Relaxed structures from a DFT study of an adlayer of N(CH3)2 on Si/Ti-terminated Ti5Si3(0001)

They can include metastable forms and reference structures, such as a clean host or a free molecule. Learned potentials proposed many of the starting structures, and made any amorphous part.

A slab (C8H24N4Si36Ti54, net moment 1.2 μB), relaxed in rev-vdW-DF2 with the first 48 atoms held:
126
Lattice="12.894 0 0 -6.447 11.1665 0 0 0 25" pbc="T T F"
Si 6.447 0.807 6
Si 2.525 1.458 6
Si 10.369 1.458 6
Ti 0 1.858 6
Ti 4.838 2.793 6
Ti 8.056 2.793 6
Si 0 4.529 6
Si 3.922 5.18 6
Si 8.972 5.18 6
Ti 6.447 5.58 6
Ti -1.609 6.515 6
Ti 1.609 6.515 6
Si 6.447 8.251 6
Si -2.525 8.902 6
Si 2.525 8.902 6
Ti 0 9.303 6
Ti -4.838 10.237 6
Ti 4.838 10.237 6
Ti 4.298 0 7.276
Ti 8.596 0 7.276
Ti -2.149 3.722 7.276
Ti 2.149 3.722 7.276
Ti -4.298 7.444 7.276
Ti 4.298 7.444 7.276
Ti 1.609 0.929 8.552
Ti 11.285 0.929 8.552
Ti 6.447 1.864 8.552
Si 3.922 2.264 8.552
Si 8.972 2.264 8.552
Si 0 2.915 8.552
Ti 4.838 4.651 8.552
Ti 8.056 4.651 8.552
Ti 0 5.586 8.552
Si -2.525 5.987 8.552
Si 2.525 5.987 8.552
Si 6.447 6.637 8.552
Ti -1.609 8.373 8.552
Ti 1.609 8.373 8.552
Ti 6.447 9.308 8.552
Si -3.922 9.709 8.552
Si 3.922 9.709 8.552
Si 0 10.36 8.552
Ti 4.298 0 9.829
Ti 8.596 0 9.829
Ti -2.149 3.722 9.829
Ti 2.149 3.722 9.829
Ti -4.298 7.444 9.829
Ti 4.298 7.444 9.829
Ti 4.898 2.798 11.036
Ti 6.47 5.529 11.048
Ti -1.584 6.548 11.026
Ti 1.56 6.552 11.034
Ti -0.012 9.26 11.031
Ti 4.86 10.237 11.03
Si 6.454 0.75 11.14
Si 10.357 1.467 11.118
Ti 0.012 1.858 11.053
Ti 8.045 2.798 11.062
Si 0.007 4.519 11.134
Si 3.932 5.169 11.096
Si 9.024 5.198 11.145
Ti -4.895 10.268 11.065
Si 2.57 1.511 11.166
Si 6.42 8.189 11.195
Si -2.577 8.928 11.156
Si 2.554 8.909 11.151
Ti 4.29 0.008 12.499
Ti 8.616 0.003 12.502
Ti -2.123 3.696 12.511
Ti 2.175 3.899 12.536
Ti 4.158 7.301 12.537
Ti 8.58 7.436 12.507
Ti 1.519 0.906 13.521
Ti 11.474 0.856 13.464
Ti 6.499 1.994 13.493
Si 3.866 2.272 13.479
Ti 7.978 4.542 13.496
Ti 0.067 5.761 13.501
Si -2.573 5.948 13.485
Si 6.411 6.68 13.496
Ti 1.512 8.243 13.514
Si 3.891 9.624 13.481
Si -3.881 9.674 13.525
Si 0.003 10.422 13.489
Si 9.066 2.212 13.602
Si 0.046 2.996 13.593
Ti -1.544 8.336 13.592
Ti 6.45 9.38 13.63
Ti 4.877 4.622 13.839
Si 2.619 5.922 14.087
N -0.131 7.518 15.034
N 6.459 11.075 15.036
N 6.465 3.713 15.073
H 10.759 0.278 15.298
H -0.821 5.447 15.314
H 1.283 9.175 15.325
H 2.158 0.228 15.351
H 5.65 1.706 15.355
H 7.794 5.425 15.353
N 3.634 5.311 15.582
H 2.475 3.554 15.786
H 4.602 7.174 15.841
C 1.165 0.289 15.884
C 11.737 0.3 15.858
C 6.257 2.494 15.885
C 7.417 4.505 15.883
C -0.422 6.338 15.88
C 0.741 8.36 15.886
H 7.211 2.062 16.24
H 8.27 3.897 16.238
H 1.039 1.292 16.33
H 11.869 1.295 16.32
C 3.008 4.277 16.418
C 4.216 6.345 16.449
H 1.477 7.76 16.447
H 0.458 6.018 16.462
H -1.259 6.55 16.57
H 0.137 8.952 16.598
H 5.104 10.718 16.65
H -5.133 10.718 16.694
H 5.619 2.711 16.76
H 6.911 4.95 16.758
H 3.766 3.741 17.019
H 2.289 4.733 17.129
H 5.041 5.932 17.058
H 3.454 6.738 17.153

A slab (C8H24N4Si36Ti54, net moment 1.3 μB), relaxed in rev-vdW-DF2 with the first 48 atoms held:
126
Lattice="12.894 0 0 -6.447 11.1665 0 0 0 25" pbc="T T F"
Si 6.447 0.807 6
Si 2.525 1.458 6
Si 10.369 1.458 6
Ti 0 1.858 6
Ti 4.838 2.793 6
Ti 8.056 2.793 6
Si 0 4.529 6
Si 3.922 5.18 6
Si 8.972 5.18 6
Ti 6.447 5.58 6
Ti -1.609 6.515 6
Ti 1.609 6.515 6
Si 6.447 8.251 6
Si -2.525 8.902 6
Si 2.525 8.902 6
Ti 0 9.303 6
Ti -4.838 10.237 6
Ti 4.838 10.237 6
Ti 4.298 0 7.276
Ti 8.596 0 7.276
Ti -2.149 3.722 7.276
Ti 2.149 3.722 7.276
Ti -4.298 7.444 7.276
Ti 4.298 7.444 7.276
Ti 1.609 0.929 8.552
Ti 11.285 0.929 8.552
Ti 6.447 1.864 8.552
Si 3.922 2.264 8.552
Si 8.972 2.264 8.552
Si 0 2.915 8.552
Ti 4.838 4.651 8.552
Ti 8.056 4.651 8.552
Ti 0 5.586 8.552
Si -2.525 5.987 8.552
Si 2.525 5.987 8.552
Si 6.447 6.637 8.552
Ti -1.609 8.373 8.552
Ti 1.609 8.373 8.552
Ti 6.447 9.308 8.552
Si -3.922 9.709 8.552
Si 3.922 9.709 8.552
Si 0 10.36 8.552
Ti 4.298 0 9.829
Ti 8.596 0 9.829
Ti -2.149 3.722 9.829
Ti 2.149 3.722 9.829
Ti -4.298 7.444 9.829
Ti 4.298 7.444 9.829
Ti -0.001 1.819 11.024
Ti 4.866 2.796 11.025
Ti 6.458 5.555 11.025
Ti -1.548 6.523 11.036
Ti 0.024 9.246 11.036
Ti -4.893 10.27 11.045
Ti 4.871 10.258 11.024
Si 10.344 1.473 11.128
Ti 8.025 2.811 11.099
Si 3.914 5.185 11.125
Ti 1.604 6.519 11.076
Si -2.513 8.895 11.086
Si 6.426 0.741 11.175
Si 2.557 1.473 11.156
Si 0.003 4.472 11.151
Si 9.018 5.232 11.174
Si 6.45 8.216 11.157
Si 2.576 8.928 11.15
Ti 8.597 0.034 12.514
Ti 2.171 3.748 12.512
Ti 10.716 3.706 12.514
Ti 4.287 7.414 12.512
Ti -4.247 7.633 12.527
Ti -2.287 11.029 12.527
Ti 1.507 0.792 13.511
Ti 6.479 1.96 13.527
Si 3.878 2.192 13.465
Si 0.004 2.981 13.475
Ti 7.99 4.577 13.527
Ti 0.038 5.71 13.5
Si -2.581 5.986 13.475
Si 6.488 6.714 13.465
Ti 1.522 8.28 13.5
Ti 6.516 9.466 13.511
Si 3.869 9.673 13.476
Si -0.027 10.411 13.474
Ti 11.363 0.885 13.576
Ti 4.971 4.575 13.557
Si 2.603 5.942 13.645
Si 9.026 2.234 13.673
Ti -1.565 8.349 13.833
Si -3.82 9.65 14.089
N 12.762 0.08 15.032
N 6.356 3.777 15.036
N 0.008 7.443 15.075
H 1.286 1.734 15.319
H 5.533 1.777 15.339
H 7.677 5.49 15.337
H 5.59 9.194 15.323
H -0.815 5.44 15.363
H 1.333 9.158 15.36
N -2.792 9.057 15.583
H -3.915 7.286 15.807
H -1.826 10.918 15.809
C 0.735 0.927 15.883
C 6.1 2.588 15.88
C 7.257 4.594 15.879
C -0.202 6.225 15.89
C 0.957 8.236 15.889
C 6.019 10.073 15.885
H 0.751 5.789 16.243
H 1.81 7.629 16.245
H 7.028 2.178 16.32
H 8.076 3.996 16.321
C -3.409 8.031 16.434
C -2.215 10.104 16.435
H 1.464 0.33 16.457
H 6.904 9.739 16.452
H 0.127 1.528 16.583
H 5.2 10.301 16.59
H 5.392 2.833 16.693
H 6.691 5.086 16.691
H -0.837 6.446 16.766
H 0.448 8.678 16.763
H -2.651 7.521 17.055
H -4.149 8.486 17.124
H -1.392 9.705 17.055
H -2.979 10.514 17.127

A slab (C8H24N4Si36Ti54, net moment 1.3 μB), relaxed in rev-vdW-DF2 with the first 48 atoms held:
126
Lattice="12.894 0 0 -6.447 11.1665 0 0 0 25" pbc="T T F"
Si 6.447 0.807 6
Si 2.525 1.458 6
Si 10.369 1.458 6
Ti 0 1.858 6
Ti 4.838 2.793 6
Ti 8.056 2.793 6
Si 0 4.529 6
Si 3.922 5.18 6
Si 8.972 5.18 6
Ti 6.447 5.58 6
Ti -1.609 6.515 6
Ti 1.609 6.515 6
Si 6.447 8.251 6
Si -2.525 8.902 6
Si 2.525 8.902 6
Ti 0 9.303 6
Ti -4.838 10.237 6
Ti 4.838 10.237 6
Ti 4.298 0 7.276
Ti 8.596 0 7.276
Ti -2.149 3.722 7.276
Ti 2.149 3.722 7.276
Ti -4.298 7.444 7.276
Ti 4.298 7.444 7.276
Ti 1.609 0.929 8.552
Ti 11.285 0.929 8.552
Ti 6.447 1.864 8.552
Si 3.922 2.264 8.552
Si 8.972 2.264 8.552
Si 0 2.915 8.552
Ti 4.838 4.651 8.552
Ti 8.056 4.651 8.552
Ti 0 5.586 8.552
Si -2.525 5.987 8.552
Si 2.525 5.987 8.552
Si 6.447 6.637 8.552
Ti -1.609 8.373 8.552
Ti 1.609 8.373 8.552
Ti 6.447 9.308 8.552
Si -3.922 9.709 8.552
Si 3.922 9.709 8.552
Si 0 10.36 8.552
Ti 4.298 0 9.829
Ti 8.596 0 9.829
Ti -2.149 3.722 9.829
Ti 2.149 3.722 9.829
Ti -4.298 7.444 9.829
Ti 4.298 7.444 9.829
Ti 0.01 1.81 11.014
Ti 4.867 2.809 11.036
Ti 6.447 5.515 11.042
Ti 0.004 9.281 11.039
Ti 4.883 10.239 11.029
Si 6.446 0.772 11.141
Si 2.558 1.476 11.138
Si 10.366 1.457 11.121
Ti 8.054 2.795 11.08
Si 3.891 5.185 11.126
Si 9.011 5.193 11.13
Ti -1.574 6.533 11.051
Ti 1.579 6.537 11.078
Si -2.548 8.918 11.112
Si 2.565 8.938 11.143
Ti -4.864 10.237 11.068
Si -0.008 4.475 11.21
Si 6.443 8.183 11.155
Ti 8.605 0.053 12.518
Ti 2.153 3.732 12.501
Ti 10.707 3.677 12.515
Ti -4.272 7.438 12.507
Ti 4.252 7.398 12.506
Ti -2.17 11.149 12.507
Si -0.005 2.903 13.447
Ti 1.527 0.827 13.504
Ti 6.468 2.032 13.489
Si 3.864 2.239 13.512
Ti 7.985 4.588 13.518
Si -2.518 5.949 13.531
Si 6.436 6.697 13.489
Ti -1.448 8.331 13.481
Ti 1.46 8.348 13.482
Ti 6.475 9.402 13.511
Si 3.857 9.667 13.475
Si 0.001 10.479 13.542
Ti 11.382 0.848 13.584
Ti 4.895 4.611 13.613
Si 2.497 5.957 13.599
Si -3.863 9.657 13.623
Si 9.02 2.24 13.697
Ti -0.029 5.591 14.166
N 12.799 0.015 15.029
N 6.349 3.796 15.037
N -0.005 7.613 15.067
H 1.221 1.732 15.333
H 5.6 1.754 15.332
H 7.696 5.501 15.334
H -2.164 7.907 15.349
H 5.549 9.166 15.333
H 2.138 7.949 15.379
C 0.833 0.815 15.861
C 6.111 2.598 15.877
H -2.214 4.192 15.869
C 7.254 4.616 15.876
N -0.19 4.765 15.935
C -1.18 7.954 15.899
C 1.142 8.049 15.896
C 6.096 9.991 15.873
H 1.673 0.21 16.251
H 7.04 2.223 16.342
H 8.062 4.013 16.33
H 1.861 5.1 16.328
H 1.02 9.087 16.252
H 7.023 9.593 16.324
H -1.085 8.951 16.362
C -1.341 4.122 16.53
H 0.297 1.269 16.714
H 5.373 2.82 16.669
H -1.152 3.041 16.716
H 6.689 5.12 16.681
H -1.318 7.184 16.679
H 5.38 10.234 16.678
C 0.972 4.656 16.799
H 1.266 7.378 16.762
H 1.212 3.594 17.02
H -1.593 4.577 17.513
H 0.801 5.154 17.779

A slab (C10H30N5Si36Ti54, net moment 1.2 μB), relaxed in rev-vdW-DF2 with the first 48 atoms held:
135
Lattice="12.894 0 0 -6.447 11.1665 0 0 0 25" pbc="T T F"
Si 6.447 0.807 6
Si 2.525 1.458 6
Si 10.369 1.458 6
Ti 0 1.858 6
Ti 4.838 2.793 6
Ti 8.056 2.793 6
Si 0 4.529 6
Si 3.922 5.18 6
Si 8.972 5.18 6
Ti 6.447 5.58 6
Ti -1.609 6.515 6
Ti 1.609 6.515 6
Si 6.447 8.251 6
Si -2.525 8.902 6
Si 2.525 8.902 6
Ti 0 9.303 6
Ti -4.838 10.237 6
Ti 4.838 10.237 6
Ti 4.298 0 7.276
Ti 8.596 0 7.276
Ti -2.149 3.722 7.276
Ti 2.149 3.722 7.276
Ti -4.298 7.444 7.276
Ti 4.298 7.444 7.276
Ti 1.609 0.929 8.552
Ti 11.285 0.929 8.552
Ti 6.447 1.864 8.552
Si 3.922 2.264 8.552
Si 8.972 2.264 8.552
Si 0 2.915 8.552
Ti 4.838 4.651 8.552
Ti 8.056 4.651 8.552
Ti 0 5.586 8.552
Si -2.525 5.987 8.552
Si 2.525 5.987 8.552
Si 6.447 6.637 8.552
Ti -1.609 8.373 8.552
Ti 1.609 8.373 8.552
Ti 6.447 9.308 8.552
Si -3.922 9.709 8.552
Si 3.922 9.709 8.552
Si 0 10.36 8.552
Ti 4.298 0 9.829
Ti 8.596 0 9.829
Ti -2.149 3.722 9.829
Ti 2.149 3.722 9.829
Ti -4.298 7.444 9.829
Ti 4.298 7.444 9.829
Ti -0.011 1.828 11.028
Ti -1.56 6.533 11.032
Ti 0.01 9.251 11.032
Ti 4.859 10.262 11.028
Si 2.543 1.476 11.131
Si 10.335 1.477 11.149
Ti 4.867 2.798 11.052
Ti 8.035 2.805 11.064
Si 0.004 4.486 11.141
Ti 6.457 5.553 11.052
Ti 1.593 6.525 11.052
Si 6.44 8.226 11.131
Si -2.53 8.905 11.118
Si 2.564 8.92 11.141
Ti -4.902 10.275 11.052
Si 6.428 0.742 11.157
Si 3.902 5.191 11.17
Si 9.019 5.229 11.157
Ti 8.585 0.002 12.502
Ti 2.161 3.737 12.507
Ti 10.738 3.73 12.502
Ti 4.291 7.426 12.507
Ti -4.302 7.598 12.53
Ti -2.284 11.093 12.53
Ti 1.513 0.813 13.51
Ti 6.494 1.989 13.49
Si 3.914 2.254 13.524
Si 0.005 2.984 13.495
Ti 7.971 4.548 13.489
Ti 0.016 5.729 13.495
Si -2.604 5.99 13.463
Si 6.452 6.65 13.524
Ti 1.494 8.287 13.495
Ti 6.499 9.449 13.51
Si 3.865 9.67 13.494
Si -0.043 10.426 13.464
Ti 11.382 0.873 13.576
Si 9.072 2.207 13.568
Si 2.539 5.978 13.571
Ti -1.597 8.366 13.803
Si -3.845 9.664 14.032
Ti 4.892 4.62 14.121
N 12.77 0.07 15.036
N 6.625 3.62 15.048
N -0.044 7.468 15.057
H 1.282 1.73 15.323
H -0.855 5.457 15.343
H 1.289 9.177 15.345
H 5.587 9.188 15.321
H 5.788 1.62 15.368
H 7.941 5.344 15.366
N -2.831 9.078 15.544
H -3.982 7.325 15.769
H -1.889 10.952 15.769
C 0.754 0.906 15.885
C 6.356 2.438 15.896
C 7.515 4.444 15.895
N 4.198 5.025 15.92
C -0.269 6.259 15.878
C 0.891 8.267 15.879
C 6.036 10.057 15.884
H 3.065 3.257 16.099
H 5.16 6.892 16.095
H 7.283 2.015 16.322
H 8.343 3.853 16.323
H 0.675 5.838 16.268
H 1.728 7.659 16.266
H 1.498 0.306 16.434
C -3.457 8.058 16.395
H 6.928 9.712 16.433
C -2.26 10.13 16.395
H 0.155 1.49 16.608
H 5.231 10.283 16.606
H 5.662 2.711 16.709
C 3.284 4.177 16.659
H 6.931 4.911 16.707
C 4.474 6.242 16.657
H -0.934 6.481 16.731
H 0.367 8.728 16.734
H 3.543 6.819 16.849
H 2.319 4.695 16.852
H -2.705 7.533 17.011
H -1.427 9.741 17.009
H -4.184 8.522 17.093
H -3.023 10.527 17.095
H 3.699 3.901 17.653
H 4.923 6.024 17.65

A slab (C10H30N5Si36Ti54, net moment 1.3 μB), relaxed in rev-vdW-DF2 with the first 48 atoms held:
135
Lattice="12.894 0 0 -6.447 11.1665 0 0 0 25" pbc="T T F"
Si 6.447 0.807 6
Si 2.525 1.458 6
Si 10.369 1.458 6
Ti 0 1.858 6
Ti 4.838 2.793 6
Ti 8.056 2.793 6
Si 0 4.529 6
Si 3.922 5.18 6
Si 8.972 5.18 6
Ti 6.447 5.58 6
Ti -1.609 6.515 6
Ti 1.609 6.515 6
Si 6.447 8.251 6
Si -2.525 8.902 6
Si 2.525 8.902 6
Ti 0 9.303 6
Ti -4.838 10.237 6
Ti 4.838 10.237 6
Ti 4.298 0 7.276
Ti 8.596 0 7.276
Ti -2.149 3.722 7.276
Ti 2.149 3.722 7.276
Ti -4.298 7.444 7.276
Ti 4.298 7.444 7.276
Ti 1.609 0.929 8.552
Ti 11.285 0.929 8.552
Ti 6.447 1.864 8.552
Si 3.922 2.264 8.552
Si 8.972 2.264 8.552
Si 0 2.915 8.552
Ti 4.838 4.651 8.552
Ti 8.056 4.651 8.552
Ti 0 5.586 8.552
Si -2.525 5.987 8.552
Si 2.525 5.987 8.552
Si 6.447 6.637 8.552
Ti -1.609 8.373 8.552
Ti 1.609 8.373 8.552
Ti 6.447 9.308 8.552
Si -3.922 9.709 8.552
Si 3.922 9.709 8.552
Si 0 10.36 8.552
Ti 4.298 0 9.829
Ti 8.596 0 9.829
Ti -2.149 3.722 9.829
Ti 2.149 3.722 9.829
Ti -4.298 7.444 9.829
Ti 4.298 7.444 9.829
Ti 0.027 1.817 11.033
Ti 4.89 2.807 11.032
Ti 8.012 2.819 11.036
Ti 6.461 5.528 11.033
Ti -1.589 6.526 11.015
Ti 0.001 9.28 11.015
Ti 4.887 10.235 11.033
Si 10.389 1.446 11.089
Si 3.921 5.181 11.098
Ti 1.541 6.555 11.067
Si -2.547 8.915 11.132
Ti -4.856 10.248 11.08
Si 6.458 0.767 11.155
Si 2.58 1.504 11.172
Si -0.015 4.478 11.179
Si 9.012 5.191 11.156
Si 6.434 8.181 11.172
Si 2.561 8.941 11.179
Ti 8.657 0.167 12.524
Ti 10.631 3.586 12.523
Ti 2.183 3.884 12.529
Ti 4.175 7.334 12.529
Ti -4.289 7.454 12.512
Ti -2.152 11.154 12.512
Ti 1.538 0.84 13.51
Ti 6.532 2.034 13.498
Si 3.863 2.254 13.466
Si 0.011 2.979 13.461
Ti 7.952 4.494 13.499
Ti 0.066 5.728 13.52
Si -2.568 5.909 13.451
Si 6.428 6.696 13.466
Ti 1.519 8.245 13.519
Ti -1.498 8.31 13.548
Ti 6.49 9.417 13.509
Si 3.875 9.668 13.462
Si 0.047 10.437 13.451
Si -3.841 9.663 13.622
Ti 11.356 0.888 13.8
Ti 4.859 4.641 13.815
Si 9.103 2.19 14.061
Si 2.615 5.934 14.06
N -0.135 7.523 15.03
N 6.409 3.743 15.067
N -6.426 11.158 15.074
H 5.66 1.701 15.327
H 7.801 5.415 15.33
H -0.875 5.481 15.318
H 1.269 9.18 15.319
H 1.315 1.719 15.36
H 5.628 9.171 15.364
N 10.127 1.598 15.56
N 3.633 5.355 15.57
H -1.801 3.459 15.786
H 2.531 3.572 15.803
H 4.594 7.221 15.789
H 2.539 11.005 15.786
C 0.973 0.781 15.884
C 6.157 2.542 15.892
C 7.321 4.563 15.893
C -0.44 6.354 15.885
C 0.726 8.37 15.885
C 6.265 9.94 15.887
H 1.844 0.182 16.213
H 7.221 9.491 16.216
C 9.525 0.564 16.41
H 7.076 2.167 16.373
C 10.724 2.635 16.41
H 8.106 3.955 16.375
C 3.001 4.344 16.426
C 4.184 6.42 16.417
H 0.44 6.014 16.456
H 1.457 7.776 16.459
H -1.262 6.587 16.586
H 0.114 8.969 16.584
H 5.406 2.752 16.673
H 6.761 5.106 16.674
H 0.476 1.201 16.777
H 5.652 10.16 16.779
H 10.295 0.028 16.995
H 11.567 2.231 17
H 8.818 1.013 17.137
H 9.98 3.029 17.133
H 3.741 3.868 17.094
H 2.227 4.804 17.075
H 4.982 6.034 17.077
H 3.398 6.846 17.074

A slab (C10H30N5Si36Ti54, net moment 1.2 μB), relaxed in rev-vdW-DF2 with the first 48 atoms held:
135
Lattice="12.894 0 0 -6.447 11.1665 0 0 0 25" pbc="T T F"
Si 6.447 0.807 6
Si 2.525 1.458 6
Si 10.369 1.458 6
Ti 0 1.858 6
Ti 4.838 2.793 6
Ti 8.056 2.793 6
Si 0 4.529 6
Si 3.922 5.18 6
Si 8.972 5.18 6
Ti 6.447 5.58 6
Ti -1.609 6.515 6
Ti 1.609 6.515 6
Si 6.447 8.251 6
Si -2.525 8.902 6
Si 2.525 8.902 6
Ti 0 9.303 6
Ti -4.838 10.237 6
Ti 4.838 10.237 6
Ti 4.298 0 7.276
Ti 8.596 0 7.276
Ti -2.149 3.722 7.276
Ti 2.149 3.722 7.276
Ti -4.298 7.444 7.276
Ti 4.298 7.444 7.276
Ti 1.609 0.929 8.552
Ti 11.285 0.929 8.552
Ti 6.447 1.864 8.552
Si 3.922 2.264 8.552
Si 8.972 2.264 8.552
Si 0 2.915 8.552
Ti 4.838 4.651 8.552
Ti 8.056 4.651 8.552
Ti 0 5.586 8.552
Si -2.525 5.987 8.552
Si 2.525 5.987 8.552
Si 6.447 6.637 8.552
Ti -1.609 8.373 8.552
Ti 1.609 8.373 8.552
Ti 6.447 9.308 8.552
Si -3.922 9.709 8.552
Si 3.922 9.709 8.552
Si 0 10.36 8.552
Ti 4.298 0 9.829
Ti 8.596 0 9.829
Ti -2.149 3.722 9.829
Ti 2.149 3.722 9.829
Ti -4.298 7.444 9.829
Ti 4.298 7.444 9.829
Ti 0.02 1.811 11.041
Ti 4.875 2.815 11.047
Ti 8.008 2.821 11.027
Ti 6.447 5.537 11.047
Ti -1.593 6.528 11.019
Ti -0.003 9.282 11.019
Ti 4.89 10.244 11.041
Si 10.383 1.45 11.089
Si 2.567 1.486 11.13
Ti 1.566 6.54 11.072
Si 6.444 8.2 11.13
Si -2.553 8.918 11.141
Ti -4.858 10.249 11.07
Si 6.453 0.77 11.151
Si -0.023 4.476 11.171
Si 3.886 5.2 11.168
Si 9.007 5.192 11.151
Si 2.56 8.949 11.171
Ti 4.277 0.014 12.514
Ti 8.647 0.171 12.519
Ti 10.622 3.593 12.519
Ti 2.143 3.747 12.506
Ti 4.273 7.437 12.506
Ti 8.574 7.454 12.514
Si -2.586 5.92 13.447
Si 0.026 10.447 13.445
Ti 1.54 0.853 13.505
Ti 6.54 2.035 13.499
Si 3.901 2.28 13.517
Si -0.02 2.973 13.491
Ti 7.955 4.485 13.499
Ti 0.013 5.707 13.524
Si 6.423 6.647 13.517
Ti -1.508 8.316 13.55
Ti 1.512 8.303 13.524
Ti 6.478 9.405 13.505
Si 3.863 9.697 13.491
Si 2.514 5.993 13.595
Si -3.849 9.666 13.606
Ti 11.36 0.886 13.814
Si 9.12 2.179 14.052
Ti 4.831 4.654 14.102
N -0.142 7.528 15.027
N 6.53 3.674 15.058
N -6.422 11.152 15.08
H -0.934 5.51 15.332
H 1.212 9.222 15.33
H 5.756 1.64 15.355
H 1.324 1.711 15.37
H 7.901 5.362 15.356
H 5.625 9.165 15.369
N 10.122 1.601 15.565
H -1.839 3.478 15.789
H 2.523 11.017 15.793
C 0.987 0.768 15.887
C 6.224 2.504 15.909
C 7.39 4.523 15.91
N 4.091 5.075 15.884
C -0.435 6.358 15.884
C 0.725 8.368 15.883
C 6.277 9.927 15.886
H 2.965 3.305 16.067
H 5.074 6.929 16.073
H 1.86 0.165 16.201
H 7.236 9.471 16.196
C 9.532 0.56 16.415
H 7.117 2.138 16.442
C 10.728 2.636 16.413
H 8.154 3.932 16.44
H 0.464 5.986 16.406
H 1.495 7.777 16.408
H 5.441 2.767 16.641
C 3.13 4.254 16.593
H 6.771 5.067 16.644
C 4.329 6.315 16.597
H -1.208 6.607 16.634
H 0.122 8.918 16.63
H 2.145 4.764 16.675
H 3.398 6.919 16.678
H 0.501 1.178 16.79
H 5.681 10.143 16.791
H 10.311 0.006 16.97
H -1.294 2.242 16.965
H 8.85 1.006 17.167
H 10.001 3.001 17.166
H 3.471 4.039 17.629
H 4.682 6.123 17.633

A slab (C10H30N5Si36Ti54, net moment 1.2 μB), relaxed in rev-vdW-DF2 with the first 48 atoms held:
135
Lattice="12.894 0 0 -6.447 11.1665 0 0 0 25" pbc="T T F"
Si 6.447 0.807 6
Si 2.525 1.458 6
Si 10.369 1.458 6
Ti 0 1.858 6
Ti 4.838 2.793 6
Ti 8.056 2.793 6
Si 0 4.529 6
Si 3.922 5.18 6
Si 8.972 5.18 6
Ti 6.447 5.58 6
Ti -1.609 6.515 6
Ti 1.609 6.515 6
Si 6.447 8.251 6
Si -2.525 8.902 6
Si 2.525 8.902 6
Ti 0 9.303 6
Ti -4.838 10.237 6
Ti 4.838 10.237 6
Ti 4.298 0 7.276
Ti 8.596 0 7.276
Ti -2.149 3.722 7.276
Ti 2.149 3.722 7.276
Ti -4.298 7.444 7.276
Ti 4.298 7.444 7.276
Ti 1.609 0.929 8.552
Ti 11.285 0.929 8.552
Ti 6.447 1.864 8.552
Si 3.922 2.264 8.552
Si 8.972 2.264 8.552
Si 0 2.915 8.552
Ti 4.838 4.651 8.552
Ti 8.056 4.651 8.552
Ti 0 5.586 8.552
Si -2.525 5.987 8.552
Si 2.525 5.987 8.552
Si 6.447 6.637 8.552
Ti -1.609 8.373 8.552
Ti 1.609 8.373 8.552
Ti 6.447 9.308 8.552
Si -3.922 9.709 8.552
Si 3.922 9.709 8.552
Si 0 10.36 8.552
Ti 4.298 0 9.829
Ti 8.596 0 9.829
Ti -2.149 3.722 9.829
Ti 2.149 3.722 9.829
Ti -4.298 7.444 9.829
Ti 4.298 7.444 9.829
Ti 4.855 2.803 11.036
Ti 8.023 2.818 11.045
Ti 6.452 5.539 11.046
Ti 1.59 6.546 11.031
Ti 0.016 9.271 11.032
Si 6.447 0.766 11.134
Si 10.335 1.49 11.12
Ti -0.003 1.826 11.063
Si 0.014 4.508 11.11
Si 3.886 5.202 11.136
Ti -1.568 6.54 11.053
Si 6.457 8.207 11.12
Si -2.538 8.926 11.113
Ti -4.868 10.252 11.062
Ti 4.863 10.253 11.054
Si 2.556 1.476 11.184
Si 9.015 5.205 11.21
Si 2.566 8.926 11.158
Ti 8.621 0.034 12.505
Ti -2.084 3.743 12.51
Ti 2.145 3.723 12.501
Ti -4.25 7.49 12.51
Ti 4.34 7.45 12.506
Ti -2.15 11.165 12.501
Ti 11.373 0.837 13.487
Ti 6.424 2.023 13.479
Si 3.885 2.244 13.515
Si 9.022 2.3 13.508
Ti 4.965 4.552 13.481
Ti 0.003 5.702 13.511
Si 2.605 5.962 13.492
Si 6.501 6.663 13.51
Ti -1.507 8.318 13.512
Ti 6.411 9.434 13.487
Si 0.018 10.442 13.493
Si 0.031 2.916 13.578
Si -2.511 5.996 13.562
Ti 1.519 8.322 13.576
Si -3.906 9.736 13.576
Si 3.829 9.656 13.556
Ti 8.065 4.657 14.1
Ti 1.563 0.902 14.181
N 6.348 3.664 15.033
N 0.128 7.521 15.03
N 6.261 11.061 15.06
H 0.911 5.494 15.337
H -1.239 9.211 15.337
H 7.166 1.649 15.353
H 11.39 1.619 15.376
H 5.013 5.38 15.355
H 7.096 9.058 15.375
C 11.804 0.712 15.901
C 6.637 2.491 15.886
C 5.481 4.505 15.888
N 8.774 5.078 15.892
C 0.404 6.341 15.882
C -0.748 8.355 15.884
C 6.518 9.87 15.901
N 2.244 1.287 15.981
H 9.859 3.284 16.096
H 7.825 6.95 16.064
H 1.268 3.146 16.163
H -3.063 10.691 16.15
H 10.968 0.117 16.308
H 5.585 9.444 16.31
H 5.724 2.093 16.36
H 4.684 3.915 16.37
H -0.504 5.967 16.385
H -1.519 7.758 16.401
C 9.713 4.243 16.612
C 8.552 6.324 16.598
H 1.163 6.583 16.649
H -0.152 8.9 16.638
C 3.146 0.431 16.723
H -0.519 1.167 16.729
C 1.947 2.493 16.728
H 7.367 2.767 16.667
H -2.184 4.731 16.692
H 6.092 5.003 16.662
H -3.401 6.91 16.69
H -5.695 10.137 16.727
H 2.871 3.071 16.946
H 4.102 0.951 16.95
H 9.366 4.043 17.648
H 8.182 6.142 17.63
H 2.711 0.131 17.701
H 1.481 2.259 17.71
